Relaxed crystal structures

C6H4NBr2Cl (Pnma), relaxed in r2SCAN+D4:
{"group": "Pnma", "cell": {"a": 14.742, "b": 6.962, "c": 7.871}, "sites": [["C", "4c", -0.0008, 0.25, 0.1662], ["C", "4c", 0.0125, 0.25, 0.8668], ["C", "4c", 0.0931, 0.25, 0.1755], ["C", "4c", 0.1417, 0.25, 0.0244], ["C", "4c", 0.2429, 0.25, 0.0182], ["C", "4c", 0.4567, 0.25, 0.4911], ["H", "4c", 0.1279, 0.25, 0.2966], ["H", "4c", 0.2676, 0.25, 0.8887], ["H", "4c", 0.3837, 0.25, 0.5035], ["H", "4c", 0.4588, 0.25, 0.2193], ["N", "4c", 0.1019, 0.25, 0.8716], ["Br", "8d", 0.2062, 0.5206, 0.6252], ["Cl", "4c", 0.4639, 0.25, 0.8344]]}

(C4H8O2)(Br2) (C2/m), relaxed in vdW-DF2:
{"group": "C2/m", "cell": {"a": 9.777, "b": 9.048, "c": 4.252, "beta": 91.77}, "sites": [["Br", "4i", 0.3796, 0, 0.4007], ["O", "4i", 0.1167, 0, 0.2087], ["C", "8j", 0.0773, 0.1332, 0.0321], ["H", "8j", 0.1081, 0.2269, 0.1796], ["H", "8j", 0.1323, 0.1359, -0.1887]]}

(C7H13N)(CBr4) (R3m), relaxed in r2SCAN+D4:
{"group": "R3m", "cell": {"a": 10.139, "c": 11.011}, "sites": [["C", "3a", 0, 0, 0], ["Br", "3a", 0, 0, 0.1839], ["Br", "9b", 0.1047, -0.1047, -0.0609], ["N", "3a", 0, 0, 0.4054], ["C", "9b", 0.0793, -0.0793, 0.4489], ["C", "9b", 0.0817, -0.0817, 0.5894], ["C", "3a", 0, 0, 0.6366], ["H", "3a", 0, 0, 0.7353], ["H", "18c", 0.1942, -0.0203, 0.4112], ["H", "18c", 0.1985, -0.0256, 0.623]]}

(C8H12N2)(Br2) (Immm), relaxed in r2SCAN+D4:
{"group": "Immm", "cell": {"a": 7.027, "b": 8.726, "c": 10.491}, "sites": [["Br", "4i", 0, 0, 0.3846], ["N", "4i", 0, 0, 0.1305], ["C", "8l", 0, 0.1325, 0.0671], ["C", "8l", 0, 0.2797, 0.1393], ["H", "8l", 0, 0.2582, 0.2413], ["H", "16o", 0.125, 0.3483, 0.1153]]}

(C4H4N2)(Br2) (Immm), relaxed in r2SCAN+D4:
{"group": "Immm", "cell": {"a": 4.017, "b": 8.719, "c": 10.338}, "sites": [["Br", "4i", 0, 0, 0.3835], ["N", "4i", 0, 0, 0.1331], ["C", "8l", 0, 0.131, 0.0673], ["H", "8l", 0, 0.2373, 0.1215]]}
